Relaxed structures: amorphous SiO2/HfO2 with an oxide layer of 75% Be and 25% La

Each slab has the added oxide between SiO2 below and HfO2 above. Learned potentials melted, quenched and relaxed it. DFT then relaxed only its middle, for up to 12 steps.

A slab (Be6Hf24La2O105Si24), relaxed in r2SCAN:
161
Lattice="10.5 0 0 0 10.5 0 0 0 28" pbc="T T F"
O 4.016 4.548 5.274
O 9.2 5.596 5.346
O 1.372 5.433 5.393
O 5.059 8.904 5.354
O 6.581 5.103 5.48
O 3.246 7.139 5.453
O 7.426 7.683 5.519
O 5.934 2.507 5.638
O 7.062 10.428 5.592
O 8.515 2.015 5.741
O 2.529 9.743 5.732
O 0.161 3.307 5.914
Si 5.436 4.038 5.945
Si 2.9 5.617 5.861
Si 7.759 6.128 5.928
O 0.315 0.647 6.043
Si 3.629 8.592 6.025
Si 6.535 8.962 6.021
Si 0.003 4.905 6.067
Si 7.073 1.446 6.171
Si 9.963 1.967 6.444
Si 1.467 10.311 6.817
O 2.956 5.472 7.486
O 7.894 6.068 7.539
O 0.84 8.974 7.535
O 5.168 4.098 7.56
O 10.377 5.223 7.666
O 3.792 8.636 7.661
O 6.391 8.9 7.66
O 7.075 1.338 7.79
O 2.117 0.875 7.89
O 5.305 6.587 8.02
O 9.82 1.981 8.063
O 8.98 9.969 8.213
Si 4.356 5.309 8.285
O 4.625 1.343 8.369
Si 5.158 8.145 8.402
Si 8.512 1.006 8.541
Si 9.157 5.873 8.519
Si 10.157 8.944 8.677
Si 3.374 0.629 8.84
O 9.635 7.438 8.87
O 4.029 5.083 9.836
O 8.932 5.207 9.964
O 5.244 8.365 9.974
O 8.264 1.145 10.107
O 0.264 9.601 10.058
O 2.811 10.28 10.107
O 1.131 1.658 10.701
Si 1.324 0.046 10.819
Si 3.818 4.405 11.263
O 7.369 9.372 11.301
Si 7.611 0.491 11.418
O 4.765 3.159 11.444
Si 9.771 5.164 11.369
Si 6.076 8.352 11.376
O 2.251 3.986 11.538
O 0.533 6.152 11.518
O 10.196 3.609 11.56
O 6.166 1.078 11.735
Si 1.083 2.844 11.791
O 6.585 6.915 11.867
O 3.621 0.933 12.377
Si 4.93 1.843 12.402
O 3.931 5.568 12.412
O 1.301 10.233 12.411
O 5.003 8.814 12.482
O 8.644 0.964 12.565
O 8.704 5.487 12.594
Be 7.179 5.73 12.581
Hf 1.918 5.98 13.023
Hf 3.289 9.63 13.195
O 1.305 2.354 13.343
O 2.11 7.835 13.426
Be 5.039 5.842 13.534
O 6.326 4.967 13.601
Be 1.148 0.758 13.803
O 5.239 2.316 13.895
O 0.322 5.072 13.931
Be 9.409 5.586 14.01
Si 8.735 0.883 14.191
O 10.3 0.777 14.576
O 8.2 9.9 14.552
O 4.729 6.77 14.706
O 4.505 9.994 14.705
La 6.335 8.586 14.823
La 0.008 8.777 14.818
O 2.052 10.295 14.808
O 8.061 2.172 14.923
O 2.527 5.094 14.861
Hf 6.333 3.413 15.071
Hf 1.133 3.533 15.146
O 8.997 6.531 15.129
O 4.867 4.218 16.206
O 10.098 3.563 16.272
Hf 3.781 5.867 16.263
O 2.394 2.804 16.425
O 7.529 4.713 16.354
Hf 3.421 9.79 16.415
Si 8.256 6.181 16.579
O 2.622 7.949 16.609
O 7.148 7.371 16.669
O 9.846 8.763 16.777
O 6.514 2.49 16.935
O 5.311 9.181 16.921
Hf 8.547 2.714 17.231
O 2.802 0.46 17.822
O 9.228 0.995 17.816
O 2.626 5.591 17.904
O 5.32 6.058 17.917
O 8.986 6.05 17.985
Hf 5.898 4.107 18.148
Hf 2.551 2.34 18.294
Hf 5.95 7.943 18.317
Hf 9.433 9.656 18.446
Hf 2.154 7.511 18.588
O 4.228 3.241 18.894
O 7.727 3.562 18.903
O 1.031 3.501 18.954
O 4.029 8.255 19.002
O 7.708 8.748 18.966
O 0.735 8.875 18.993
Be 1.699 4.978 19.065
Be 9.763 5.798 19.259
O 0.734 6.197 19.287
O 2.443 4.837 20.6
O 5.945 4.838 20.599
O 9.443 4.837 20.598
O 2.442 10.089 20.611
O 5.945 10.088 20.609
O 9.441 10.089 20.614
O 2.443 2.308 20.799
O 5.941 2.309 20.799
O 9.442 2.31 20.8
O 2.443 7.563 20.804
O 5.942 7.562 20.803
O 9.443 7.562 20.804
Hf 0.693 3.423 21.081
Hf 4.192 3.422 21.083
Hf 7.691 3.424 21.081
Hf 0.693 8.677 21.096
Hf 4.194 8.675 21.094
Hf 7.693 8.676 21.095
Hf 2.442 0.84 22.193
Hf 5.942 0.837 22.193
Hf 9.441 0.841 22.195
Hf 2.442 6.085 22.186
Hf 5.942 6.085 22.186
Hf 9.442 6.083 22.186
O 0.693 1.985 22.61
O 4.191 1.983 22.614
O 7.69 1.985 22.612
O 0.692 4.789 22.556
O 4.194 4.788 22.556
O 7.695 4.79 22.556
O 0.693 7.229 22.615
O 4.191 7.229 22.616
O 7.69 7.23 22.614
O 0.694 10.043 22.571
O 4.197 10.041 22.568
O 7.691 10.043 22.57

A slab (Be6Hf24La2O105Si24), relaxed in r2SCAN:
161
Lattice="10.5 0 0 0 10.5 0 0 0 28" pbc="T T F"
O 6.726 3.791 5.088
O 4.233 2.712 5.158
O 1.91 1.123 5.548
O 9.252 4.657 5.584
Si 5.255 3.833 5.773
O 4.84 5.424 5.752
O 0.233 6.815 5.901
O 0.331 9.541 5.923
Si 3.357 1.663 6.074
Si 7.985 3.82 6.116
O 4.16 0.255 6.302
O 8.288 2.269 6.435
O 8.543 8.26 6.377
Si 10.364 5.351 6.54
Si 10.164 8.204 6.536
Si 1.011 0.326 6.649
O 1.026 4.237 6.683
O 6.202 9.382 6.776
O 4.175 7.852 6.908
Si 4.406 6.244 7.118
Si 4.647 9.438 7.155
O 10.489 1.35 7.354
O 2.946 2.609 7.355
O 5.408 3.419 7.37
Si 7.622 9.087 7.43
O 7.623 4.59 7.506
O 3.037 5.492 7.508
Si 8.918 1.454 7.673
Si 2.288 4.052 7.684
O 8.337 10.475 7.766
O 1.908 10.267 7.873
O 9.9 5.67 8.072
O 10.433 8.205 8.15
O 5.475 5.844 8.326
Si 6.268 4.406 8.359
O 4.267 9.809 8.696
O 7.386 8.302 8.815
O 8.599 2.178 9.07
Si 10.288 6.881 9.078
O 1.93 4.055 9.248
Si 2.81 10.347 9.193
O 2.805 1.337 9.845
O 6.638 3.743 9.827
O 1.185 6.598 9.808
O 9.072 7.017 10.219
Si 7.584 7.737 10.307
Si 7.829 2.689 10.357
Si 1.932 5.257 10.387
O 2.31 9.375 10.397
O 9.746 0.056 10.546
O 3.474 5.697 10.711
O 6.492 6.687 10.945
O 7.262 1.276 10.983
Be 4.961 5.943 11.148
Si 8.326 0.03 11.269
O 7.585 9.077 11.268
Si 2.494 1.825 11.364
O 8.854 3.431 11.408
O 0.858 4.603 11.429
Be 0.028 3.347 11.476
O 0.861 1.912 11.668
O 3.317 3.138 11.746
Be 0.006 0.424 11.864
Si 2.453 9.602 11.981
O 3.173 0.578 12.258
O 5.202 5.009 12.423
O 3.344 8.405 12.617
O 0.994 9.831 12.69
O 8.927 0.378 12.776
Si 3.781 4.27 12.826
La 7.66 5.263 12.958
O 2.637 5.305 13.285
O 9.773 6.213 14.003
O 4.189 3.352 14.154
Si 3.34 8.129 14.229
O 7.432 7.245 14.319
Be 9.033 7.5 14.4
O 0.467 3.633 14.48
O 6.284 9.572 14.464
Hf 8.101 0.052 14.604
Hf 1.14 5.546 14.606
O 9.579 8.922 14.636
O 6.929 1.692 14.722
O 4.74 7.417 14.682
O 1.842 7.605 14.662
La 4.581 0.988 14.791
O 1.703 1.205 14.841
O 3.133 9.599 14.89
Hf 0.971 9.708 14.9
O 6.767 4.365 15.028
Si 6.234 8.058 15.094
O 9.698 1.268 15.226
Si 0.543 2.245 15.256
Be 7.259 2.949 15.574
Hf 4.866 4.426 15.758
O 2.891 5.125 15.786
O 6.489 8.055 16.69
O 8.053 10.199 16.66
O 5.178 2.816 16.809
O 0.778 6.078 16.776
O 0.494 10.003 16.827
O 0.506 2.55 16.871
O 4.985 10.475 16.926
O 7.989 2.776 16.978
O 4.826 5.958 17.143
Hf 9.312 1.132 17.428
Hf 2.8 6.079 17.533
O 8.251 6.19 17.834
Be 4.175 0.783 17.984
O 2.651 8.084 17.992
Hf 6.505 9.846 18.079
O 2.69 0.977 18.254
Hf 10.091 6.207 18.356
Hf 6.387 6.426 18.362
Hf 6.556 2.66 18.459
O 2.771 4.334 18.465
Hf 1.51 9.583 18.492
Hf 1.579 2.786 18.581
O 7.791 0.963 18.75
O 0.15 1.049 18.991
O 5.306 1.087 18.997
O 0.071 4.379 19.009
O 5.941 4.508 18.972
O 0.068 8.084 18.98
O 5.69 8.166 19.029
O 1.443 2.78 20.627
O 6.693 2.783 20.626
O 1.44 6.271 20.628
O 6.692 6.273 20.628
O 1.439 9.771 20.624
O 6.688 9.776 20.622
O 4.165 2.773 20.827
O 9.414 2.774 20.82
O 4.163 6.271 20.827
O 9.413 6.273 20.824
O 4.16 9.769 20.82
O 9.412 9.775 20.815
Hf 0.026 1.024 21.106
Hf 5.274 1.021 21.108
Hf 0.029 4.524 21.11
Hf 5.279 4.523 21.114
Hf 0.025 8.023 21.107
Hf 5.274 8.021 21.11
Hf 2.69 2.77 22.214
Hf 7.941 2.772 22.21
Hf 2.689 6.268 22.215
Hf 7.941 6.273 22.213
Hf 2.688 9.767 22.211
Hf 7.94 9.773 22.206
O 1.392 1.025 22.58
O 3.833 1.015 22.633
O 6.643 1.027 22.58
O 9.085 1.021 22.631
O 1.396 4.523 22.588
O 3.838 4.519 22.64
O 6.647 4.526 22.59
O 9.088 4.522 22.634
O 1.392 8.02 22.583
O 3.834 8.02 22.638
O 6.644 8.028 22.581
O 9.085 8.026 22.632

A slab (Be6Hf24La2O105Si24), relaxed in r2SCAN:
161
Lattice="10.5 0 0 0 10.5 0 0 0 29" pbc="T T F"
O 2.177 1.953 5.414
O 4.917 3.121 5.676
O 10.025 1.533 5.832
O 7.594 2.522 5.928
O 1.139 9.95 5.934
O 7.888 10.375 6.061
Si 1.027 1.058 6.192
Si 3.613 2.255 6.187
O 4.228 0.771 6.361
Si 8.544 1.323 6.477
Si 6.32 3.353 6.513
O 6.665 4.953 6.52
O 7.317 7.693 6.458
O 0.892 7.412 6.673
O 9.104 5.886 6.793
O 3.289 8.769 6.812
O 0.946 4.78 7.015
Si 1.653 8.799 6.981
Si 7.544 6.204 7.1
Si 7.343 9.203 7.061
Si 0.102 6.146 7.322
Si 4.272 9.977 7.33
O 3.107 3.1 7.487
O 5.803 9.532 7.453
O 1.308 1.248 7.798
O 6.145 2.661 7.991
Si 2.081 4.221 8.022
O 8.712 1.345 8.121
O 8.376 9.32 8.341
O 3.034 5.487 8.378
O 1.35 9.315 8.523
O 3.615 0.023 8.715
O 7.179 6.339 8.679
Si 2.012 0.276 8.909
O 10.498 6.438 8.902
Si 8.544 0.18 9.245
Si 5.45 3.233 9.425
O 1.262 3.954 9.411
O 5.248 4.853 9.519
Si 3.999 5.914 9.633
O 4.473 7.426 9.704
O 4.087 2.542 9.848
Be 0.569 5.36 9.816
O 7.246 0.462 10.229
Si 7.727 6.579 10.158
O 9.726 10.49 10.312
O 1.651 0.597 10.421
O 6.564 2.948 10.582
O 8.622 5.475 10.789
O 7.225 7.86 10.877
O 3.186 5.572 11.055
La 5.194 9.109 11.09
La 2.418 2.733 11.329
Si 7.121 1.674 11.365
O 0.653 5.559 11.373
Si 0.438 10.436 11.362
O 0.782 8.936 11.816
Be 9.684 5.208 11.86
O 8.532 2.046 12.017
Si 2.054 5.639 12.244
O 3.66 1.128 12.289
O 3.392 8.854 12.329
O 6.179 1.068 12.544
O 0.51 0.909 12.631
Si 1.959 8.516 12.877
O 9.725 4.22 12.958
O 2.35 4.303 13.088
O 1.884 6.925 13.19
Si 4.785 1.456 13.349
Si 8.768 3.017 13.329
O 7.571 6.36 13.312
O 6.157 8.794 13.475
O 7.316 3.607 13.767
O 4.749 2.981 13.941
Si 7.427 7.836 13.871
Be 7.121 5.137 14.053
O 8.812 8.673 14.087
Be 3.144 3.591 14.338
O 1.535 9.281 14.315
O 9.44 2.13 14.49
Hf 0.585 1.148 14.647
O 4.601 0.484 14.695
O 2.315 2.097 14.666
Be 6.115 3.453 14.904
O 6.325 5.059 15.375
O 3.723 8.285 15.406
Hf 5.459 9.254 15.439
O 3.355 4.603 15.453
O 6.968 7.719 15.513
Be 3.292 1.203 15.56
Si 2.288 8.924 15.759
Hf 8.803 9.108 16.05
O 10.315 10.472 16.147
O 6.244 2.524 16.159
O 7.203 10.254 16.193
O 2.528 10.435 16.368
O 1.499 7.998 16.792
O 3.725 1.956 16.863
O 0.226 2.573 16.961
O 8.704 4.804 17.038
Hf 3.629 5.521 17.032
Hf 7.137 6.008 16.98
Si 5.116 2.714 17.235
O 8.706 7.45 17.225
O 5.152 6.959 17.251
O 1.637 5.426 17.571
O 5.134 9.807 17.559
O 4.923 4.21 17.803
Hf 10.433 4.368 17.758
Hf 10.276 0.954 18.05
O 8.835 9.885 18.131
Hf 6.981 0.242 18.273
Hf 3.449 0.372 18.299
O 8.506 1.855 18.499
O 5.376 1.739 18.574
O 1.685 1.297 18.732
Hf 1.548 7.379 18.768
O 3.187 8.882 18.941
Hf 5.026 7.878 18.995
O 6.972 6.204 19.077
Hf 8.806 7.995 19.15
O 10.28 6.118 19.164
O 3.453 6.283 19.172
O 6.834 8.901 19.241
O 0.169 8.698 19.268
O 10.457 3.562 19.753
O 3.389 3.473 20.088
O 6.901 3.529 20.119
O 3.565 0.964 20.295
O 6.959 0.961 20.319
O 10.292 1.083 20.316
Hf 1.68 2.452 20.486
Hf 8.601 2.483 20.485
Hf 5.175 2.571 20.564
O 8.66 6.949 20.893
O 1.646 6.954 20.895
O 5.148 6.953 20.889
Hf 3.418 5.419 21.092
Hf 6.923 5.417 21.091
Hf 10.418 5.416 21.093
O 1.667 4.431 21.59
O 5.168 4.433 21.588
O 8.666 4.426 21.599
O 1.651 9.524 21.571
O 5.156 9.525 21.559
O 8.651 9.52 21.574
Hf 3.398 0.125 22.108
Hf 6.899 0.124 22.12
Hf 10.397 0.122 22.119
O 1.657 1.46 22.274
O 5.155 1.46 22.276
O 8.658 1.456 22.292
Hf 1.654 7.856 22.7
Hf 5.154 7.861 22.695
Hf 8.657 7.853 22.701
O 3.407 6.606 22.832
O 6.908 6.608 22.829
O 10.408 6.602 22.838
O 3.41 9.047 23.412
O 6.897 9.046 23.42
O 10.403 9.043 23.42

A slab (Be6Hf24La2O105Si24), relaxed in r2SCAN:
161
Lattice="10.5 0 0 0 10.5 0 0 0 28" pbc="T T F"
O 7.251 0.693 5.378
O 0.292 7.362 5.409
O 4.544 0.043 5.462
O 1.915 9.595 5.533
O 9.718 9.804 5.494
O 3.735 7.748 5.603
O 0.119 4.393 5.826
O 5.562 2.706 5.852
Si 5.759 1.071 6.015
Si 0.486 8.895 5.978
Si 3.477 9.357 5.984
Si 8.717 0.44 6.11
O 9.642 1.796 6.108
O 4.323 5.068 6.108
Si 0.344 5.976 6.305
Si 3.5 6.407 6.565
Si 5.507 4.121 6.724
Si 10.071 3.192 6.821
O 1.92 6.02 6.783
O 6.832 5.11 6.855
O 9.479 6.137 7.235
O 5.866 0.78 7.611
O 8.721 3.647 7.585
O 0.529 8.757 7.612
O 3.595 9.379 7.612
O 8.28 10.356 7.581
Si 8.234 5.179 7.722
O 0.654 3.058 8.037
O 4.152 6.838 7.992
O 6.113 8.684 7.998
O 5.189 3.599 8.232
Si 6.819 10.139 8.264
Si 4.563 8.34 8.416
O 0.574 0.648 8.608
Si 0.458 9.596 8.984
O 7.689 5.85 9.051
Si 0.529 2.108 9.334
Si 5.367 3.044 9.729
O 6.819 10.409 9.831
O 1.692 8.999 9.939
O 4.566 8.44 10.019
O 9.67 9.458 9.973
O 1.937 2.301 10.117
O 6.922 2.974 10.13
O 4.638 1.54 10.234
O 9.668 2.38 10.21
Si 8.215 6.147 10.541
O 4.202 3.778 10.673
O 9.585 6.99 10.69
Be 5.799 0.421 10.789
Be 5.618 7.868 10.894
Si 3.308 2.412 10.951
Si 8.373 3.112 10.957
O 8.711 4.693 11.003
O 7.04 7.221 10.987
Si 9.641 8.487 11.258
Si 2.026 8.794 11.523
O 2.919 7.548 12.076
O 0.497 8.622 12.185
O 2.646 10.138 12.155
O 5.92 0.147 12.262
O 8.473 8.799 12.35
O 2.862 2.114 12.461
O 8.126 2.74 12.47
O 5.503 7.881 12.492
Si 7.21 7.733 12.851
O 7.809 6.23 13.02
Si 2.217 0.8 13.236
Si 4.083 7.429 13.243
O 5.407 2.429 13.443
O 0.641 0.71 13.54
Be 7.121 2.817 13.644
Si 5.991 0.875 13.657
O 4.291 5.921 13.799
O 10.41 4.185 14.257
O 7.37 1.403 14.43
Hf 8.633 5.086 14.447
O 7.142 8.344 14.371
O 6.863 4.124 14.534
O 3.716 8.414 14.46
La 9.912 9.591 14.486
O 3.004 0.621 14.638
Hf 4.684 4.042 14.609
O 2.634 3.921 14.694
O 5.501 0.041 14.938
O 9.275 7.044 15.017
Be 4.078 9.875 15.058
Si 1.141 3.982 15.261
Be 7.866 7.665 15.464
O 4.712 2.341 16.273
O 0.995 2.685 16.284
O 4.665 4.924 16.387
O 1.046 5.203 16.428
La 3.124 6.825 16.372
O 8.633 10.334 16.434
Hf 6.533 1.367 16.5
O 8.627 5.076 16.479
O 0.932 7.999 16.453
O 1.016 0.177 16.626
O 3.905 9.982 16.624
O 8.237 2.458 16.677
Hf 2.864 1.229 16.761
Hf 9.911 6.748 17.031
O 7.864 7.568 16.995
Hf 9.919 1.443 17.12
O 5.152 7.512 17.082
Be 6.441 7.015 17.88
O 6.402 0.127 18.114
O 2.895 2.875 18.076
Hf 4.657 3.983 18.12
Hf 8.121 4.025 18.137
O 6.376 2.905 18.187
Hf 1.212 9.272 18.163
Hf 8.13 9.259 18.236
Hf 1.251 4.112 18.254
Hf 4.693 9.065 18.266
O 2.858 8.161 18.382
O 9.99 2.969 18.453
O 6.511 5.512 18.538
O 9.904 8.215 18.457
O 2.774 0.31 18.636
O 2.906 5.363 18.59
O 10.025 5.497 18.642
O 9.847 0.249 18.699
O 6.508 8.223 18.942
O 1.174 4.365 20.291
O 4.674 4.363 20.288
O 8.171 4.365 20.291
O 1.175 9.616 20.288
O 4.672 9.612 20.289
O 8.171 9.615 20.286
O 1.174 1.642 20.483
O 4.673 1.639 20.484
O 8.172 1.641 20.483
O 1.172 6.89 20.482
O 4.673 6.887 20.483
O 8.172 6.89 20.483
Hf 2.922 0.524 20.774
Hf 6.422 0.524 20.774
Hf 9.923 0.527 20.77
Hf 2.921 5.774 20.772
Hf 6.422 5.774 20.774
Hf 9.922 5.775 20.774
Hf 1.174 3.11 21.874
Hf 4.674 3.109 21.872
Hf 8.173 3.11 21.874
Hf 1.174 8.36 21.87
Hf 4.673 8.358 21.873
Hf 8.173 8.36 21.87
O 2.924 4.401 22.245
O 6.42 4.401 22.246
O 9.923 4.403 22.247
O 2.922 9.651 22.246
O 6.423 9.651 22.245
O 9.922 9.653 22.24
O 2.923 1.96 22.301
O 6.423 1.96 22.3
O 9.923 1.962 22.298
O 2.922 7.21 22.297
O 6.423 7.21 22.299
O 9.923 7.213 22.298

A slab (Be6Hf24La2O105Si24), relaxed in r2SCAN:
161
Lattice="10.5 0 0 0 10.5 0 0 0 28" pbc="T T F"
O 6.674 5.241 5.226
O 9.338 4.465 5.367
O 5.724 2.921 5.47
O 8.583 6.984 5.456
O 5.652 0.36 5.6
O 0.932 2.723 5.743
O 3.814 4.537 5.681
O 0.122 8.522 5.698
O 7.84 9.416 5.694
O 5.369 8.294 5.846
O 1.144 0.239 5.941
Si 5.435 4.437 5.925
Si 8.158 5.497 5.856
O 3.397 1.702 6.034
O 3.029 6.829 6.062
Si 9.041 8.372 6.112
Si 5.002 1.686 6.216
Si 0.051 3.935 6.321
Si 6.322 9.556 6.26
Si 1.845 1.586 6.443
O 1.177 5.092 6.543
Si 1.333 9.261 6.545
Si 2.759 5.348 6.644
O 2.973 9.179 6.587
Si 4.019 7.942 6.678
O 5.596 4.886 7.487
O 8.157 5.403 7.483
O 9.838 3.473 7.715
O 8.956 8.503 7.734
O 5.412 1.902 7.761
O 6.14 9.698 7.878
O 1.737 1.59 8.063
O 4.577 7.365 8.115
O 0.969 8.95 8.101
O 3.217 5.222 8.227
Si 8.679 4.283 8.534
Si 4.744 5.787 8.54
Si 9.995 9.21 8.746
O 9.903 0.354 8.796
O 7.448 3.324 8.992
Si 6.177 2.32 9.163
Si 0.762 1.206 9.308
Si 5.892 9.908 9.444
O 6.512 0.873 9.821
O 4.304 9.798 9.758
O 9.457 4.741 9.887
O 1.692 0.202 10.148
O 5.168 5.722 10.064
O 9.598 8.434 10.133
O 6.819 8.755 10.144
O 0.341 2.475 10.215
O 5.314 3.13 10.294
Si 2.976 9.92 10.737
Si 0.021 3.924 10.881
Si 8.156 8.315 10.911
O 1.304 4.924 11.05
Si 5.242 4.51 11.152
O 2.488 8.532 11.334
O 8.053 6.824 11.578
Be 2.588 5.268 11.82
O 3.507 0.381 11.945
O 3.903 4.444 12.066
O 6.474 4.936 12.124
O 8.417 9.302 12.178
O 9.88 3.915 12.361
La 10.412 6.56 12.577
O 5.999 10.29 12.621
O 2.413 6.463 12.821
Be 2.488 8.11 12.819
Si 7.076 6.246 12.986
Si 4.46 10.379 13.127
O 6.479 7.864 13.214
Si 7.191 9.394 13.223
O 3.966 8.843 13.604
O 1.144 8.408 13.789
Be 10.22 3.866 13.916
O 8.382 6.076 13.996
O 0.736 5.078 14.222
Be 2.081 5.8 14.212
O 0.142 0.391 14.289
O 4.43 0.979 14.274
O 5.956 5.836 14.36
La 4.55 3.609 14.539
O 7.764 9.929 14.606
O 9.53 2.866 14.906
Hf 4.863 7.495 14.875
Si 0.847 9.595 14.89
Be 9.882 1.399 15.062
O 6.609 3.111 15.168
O 3.278 5.99 15.171
Be 3.278 0.909 15.294
O 2.627 2.355 15.385
O 2.341 10.086 15.453
O 6.553 7.978 15.873
Hf 7.549 6.139 15.991
O 10.474 9.046 16.187
O 9.16 0.976 16.542
Hf 7.954 2.756 16.45
Hf 8.153 9.399 16.474
O 3.921 7.951 16.592
O 4.061 0.85 16.865
O 8.692 4.573 16.866
O 8.736 7.473 16.924
O 3.642 4.212 17.007
O 6.126 5.465 17.156
Hf 2.635 2.416 17.341
Hf 2.837 6.272 17.251
Hf 2.924 9.545 17.41
O 0.902 5.767 17.536
O 6.865 10.358 17.607
O 6.402 2.683 17.922
O 0.814 2.92 17.868
O 1.623 0.557 17.961
O 1.823 8.016 18.073
Hf 10.332 7.766 18.229
Hf 5.423 0.873 18.423
Hf 10.253 1.01 18.373
Hf 5.158 4.329 18.406
Hf 10.086 4.467 18.368
O 9.458 9.611 18.688
O 3.994 2.554 18.921
O 9.072 2.631 18.856
O 3.881 5.945 18.879
O 4.131 9.815 18.925
O 9.297 6.205 19.006
O 5.222 0.886 20.539
O 10.474 0.895 20.543
O 5.216 4.389 20.534
O 10.467 4.403 20.54
O 5.224 7.885 20.542
O 10.475 7.909 20.551
O 2.693 0.893 20.736
O 7.943 0.893 20.739
O 2.687 4.393 20.727
O 7.939 4.399 20.734
O 2.693 7.895 20.739
O 7.945 7.898 20.746
Hf 3.803 2.643 21.016
Hf 9.053 2.648 21.02
Hf 3.807 6.142 21.017
Hf 9.057 6.148 21.03
Hf 3.808 9.643 21.022
Hf 9.061 9.648 21.034
Hf 1.22 0.896 22.128
Hf 6.469 0.891 22.127
Hf 1.219 4.396 22.123
Hf 6.465 4.392 22.122
Hf 1.225 7.898 22.134
Hf 6.47 7.89 22.13
O 2.363 2.647 22.546
O 5.168 2.643 22.493
O 7.61 2.644 22.545
O 10.419 2.655 22.494
O 2.369 6.142 22.545
O 5.172 6.135 22.496
O 10.426 6.152 22.504
O 5.173 9.639 22.5
O 10.425 9.656 22.515
O 7.615 6.141 22.555
O 2.368 9.648 22.551
O 7.615 9.644 22.557

A slab (Be6Hf24La2O105Si24), relaxed in r2SCAN:
161
Lattice="10.5 0 0 0 10.5 0 0 0 28" pbc="T T F"
O 9.456 5.36 5.335
O 4.896 7.964 5.33
O 6.75 5.894 5.356
O 4.37 0.25 5.631
O 0.571 7.324 5.631
O 1.628 4.806 5.717
O 2.514 9.02 5.732
O 4.18 5.397 5.788
Si 5.356 6.507 5.949
O 6.089 2.103 6.097
O 3.513 2.834 6.076
Si 0.357 5.767 6.07
Si 4.083 9.208 6.055
O 0.042 10.028 6.085
Si 8.049 5.33 6.161
Si 1.043 8.726 6.291
Si 4.574 1.642 6.449
Si 3.06 4.377 6.389
O 7.927 3.803 6.67
O 8.487 1.21 6.866
Si 7.349 2.369 7.078
Si 9.803 0.37 7.289
O 8.207 6.273 7.482
O 5.62 6.753 7.532
O 4.476 9.098 7.636
O 0.142 5.611 7.691
O 1.114 8.47 7.884
O 0.369 1.413 7.993
O 2.906 4.525 8.013
O 4.504 1.344 8.054
O 9.441 9.755 8.417
Si 4.758 7.742 8.47
O 6.78 2.412 8.614
Si 9.351 6.058 8.596
O 3.315 7.041 8.636
Si 0.017 8.71 9.041
Si 5.569 1.522 9.232
Si 3.121 5.527 9.263
O 9.726 7.384 9.421
Si 0.491 1.878 9.552
O 8.743 5.11 9.728
O 10.492 3.367 9.831
O 5.601 8.063 9.78
O 5.894 0.107 9.91
O 4.537 5.134 9.997
O 2.016 1.737 10.159
O 4.99 2.404 10.427
O 1.923 5.411 10.353
O 0.711 9.245 10.428
O 10.019 0.998 10.537
Si 9.545 4.242 10.813
Si 5.882 9.265 10.805
O 7.308 9.275 11.53
Si 0.163 10.357 11.49
Si 4.931 5.341 11.554
O 8.459 3.485 11.716
Si 2.224 1.876 11.784
O 10.477 5.136 11.843
O 6.093 6.347 11.853
Si 5.095 2.351 12.014
Si 1.699 5.009 11.98
O 4.726 9.153 11.954
O 1.833 3.38 12.207
O 3.452 5.649 12.222
O 1.331 0.625 12.376
O 5.382 3.93 12.361
O 3.694 1.676 12.464
O 9.651 9.721 12.551
O 6.325 1.687 12.829
Si 8.155 9.191 12.902
Be 6.715 6.765 13.224
O 8.167 7.609 13.274
Hf 7.53 3.464 13.446
Si 4.553 8.594 13.471
O 1.584 5.641 13.616
Be 3.136 6.205 13.65
O 3.059 7.893 13.703
O 7.072 5.31 14.056
O 5.625 7.577 14.052
O 7.576 10.152 14.09
La 9.765 6.212 14.262
O 4.625 10.019 14.353
O 9.28 3.501 14.487
Be 1.875 8.508 14.609
O 3.775 5.228 14.773
O 0.419 8.223 14.824
Hf 6.184 0.788 14.917
O 6.325 2.889 15.082
Be 2.272 5.009 15.272
Be 3.637 10.279 15.502
Hf 5.64 4.928 15.584
O 1.795 3.539 15.662
O 2.604 9.237 15.784
Hf 10.278 2.686 16.036
Be 10.026 8.505 16.075
O 4.154 1.012 16.297
O 9.067 7.287 16.261
O 1.739 6.056 16.481
O 6.522 0.111 16.729
O 1.201 1.362 16.776
O 8.634 1.845 16.796
O 7.324 5.17 16.814
O 4.672 6.343 16.868
Hf 2.897 2.544 17.032
O 9.894 9.72 17.067
O 4.859 3.659 17.178
Hf 3.031 7.754 17.191
O 10.176 3.993 17.506
Hf 8.059 6.857 17.918
O 4.467 8.907 17.884
Hf 8.217 10.496 18.015
Hf 4.898 0.208 18.195
O 1.581 8.604 18.186
La 7.807 3.44 18.291
Hf 1.046 5.324 18.268
O 7.538 8.684 18.251
Hf 0.982 10.449 18.273
O 2.583 3.93 18.41
Hf 4.501 5.195 18.458
O 2.983 1.034 18.682
O 9.833 6.349 18.843
O 6.554 1.267 18.912
O 2.883 6.417 18.872
O 9.841 0.972 18.957
O 6.344 6.038 18.953
O 1.134 5.071 20.522
O 4.641 5.071 20.524
O 8.135 5.068 20.525
O 1.134 10.32 20.521
O 4.644 10.32 20.523
O 8.135 10.319 20.526
O 1.133 2.344 20.714
O 4.636 2.345 20.716
O 8.133 2.343 20.722
O 1.136 7.595 20.714
O 4.638 7.595 20.717
O 8.136 7.594 20.72
Hf 2.886 1.231 21.005
Hf 6.385 1.228 21.011
Hf 9.883 1.229 21.008
Hf 2.886 6.481 21.005
Hf 6.387 6.478 21.009
Hf 9.885 6.48 21.007
Hf 1.135 3.815 22.104
Hf 4.636 3.815 22.106
Hf 8.134 3.814 22.109
Hf 1.137 9.065 22.104
Hf 4.639 9.065 22.106
Hf 8.137 9.064 22.108
O 2.883 2.667 22.529
O 6.382 2.664 22.536
O 9.886 2.666 22.533
O 2.884 5.107 22.475
O 6.385 5.105 22.483
O 9.884 5.107 22.48
O 2.886 7.917 22.531
O 6.387 7.914 22.535
O 9.889 7.916 22.532
O 2.887 10.357 22.474
O 6.386 10.355 22.484
O 9.886 10.357 22.481
